Relaxed structures: In0.125Ga0.875As0.6875P0.3125/In0.5Al0.25Ga0.25P on GaAs(001)

Each layer is strained to the substrate's lattice, and an alloy is one quasirandom cell.

A superlattice of the two layers (Al5As18Ga26In17P30), relaxed in r2SCAN:
96
Lattice="7.9917 0 0 0 7.9917 0 0 0 33.8996" pbc="T T T"
In 7.965 7.96 0.695
Ga 4.016 3.999 0.808
Ga 7.973 4.013 0.76
Ga 4.025 7.984 0.788
As 1.983 4.012 2.169
As 6.011 3.988 2.222
As 2.063 7.973 2.202
As 5.932 0.004 2.281
Ga 1.962 1.995 3.566
Ga 2.005 5.993 3.594
Ga 5.988 5.979 3.631
Ga 6.032 2.009 3.661
P 0.04 1.987 4.957
As 3.957 1.998 4.976
As 0.015 6.003 5.001
As 3.982 5.994 5.016
Ga 0.069 3.933 6.318
Ga 3.972 0.015 6.406
Ga 0.024 0.061 6.359
Ga 3.926 3.983 6.365
P 6.007 0.088 7.647
As 5.997 3.904 7.629
P 1.995 3.991 7.72
P 1.983 7.987 7.737
Ga 2.005 2.001 9.029
Ga 5.982 1.961 9.06
Ga 1.967 5.978 9.066
In 6.026 6.021 9.105
As 0.008 2.059 10.413
As 3.984 1.982 10.474
P 0.114 5.913 10.501
As 3.891 6.003 10.573
Ga 3.959 0.03 11.947
Ga 0.031 4.009 11.864
Ga 3.978 3.961 11.91
In 0.039 7.967 11.942
As 1.991 3.958 13.33
As 6.011 3.988 13.267
As 5.897 0.005 13.4
As 2.1 0.029 13.486
Ga 2.039 5.946 14.748
Ga 5.957 5.953 14.718
Ga 1.981 2.04 14.849
Ga 6.016 2.036 14.756
P 7.962 2.005 16.1
As 7.984 5.991 16.051
As 4.033 2.106 16.201
As 4.008 5.885 16.175
In 7.962 0.02 17.657
Ga 4.023 4.009 17.702
In 7.964 3.98 17.663
In 4.023 7.981 17.695
P 2.097 3.993 19.034
P 5.894 4.085 19.132
P 1.985 0.017 19.15
P 6.004 7.903 19.249
In 2.039 2.044 20.622
In 5.958 2.036 20.619
In 2.027 5.963 20.601
Al 5.966 5.959 20.579
P 7.879 5.882 21.954
P 0.001 2.109 22.085
P 4.112 6 22.056
P 4 2.003 22.198
Ga 4.027 4.039 23.417
Ga 7.953 4.035 23.412
Al 4.028 7.962 23.424
In 7.951 7.956 23.418
P 1.994 4.112 24.665
P 5.989 4.011 24.775
P 2.103 7.885 24.767
P 5.879 0.008 24.88
In 2.026 2.036 26.12
Ga 5.957 2.043 26.128
Al 2.027 5.966 26.115
Al 5.965 5.974 26.124
P -0.001 5.994 27.348
P 7.878 1.998 27.471
P 3.998 5.889 27.455
P 4.103 2.102 27.574
Ga 4.033 4.035 28.915
In 7.952 4.037 28.937
In 4.033 7.955 28.932
In 7.945 7.95 28.941
P 2.114 4.002 30.261
P 1.997 0 30.393
P 5.871 4.12 30.387
P 5.985 7.872 30.526
In 2.047 2.046 31.838
In 5.952 2.043 31.832
Al 5.945 5.949 31.878
In 2.052 5.951 31.852
P 7.898 5.856 33.197
P 0 2.119 33.285
P 4.004 2.002 33.425
P 4.094 5.983 33.366
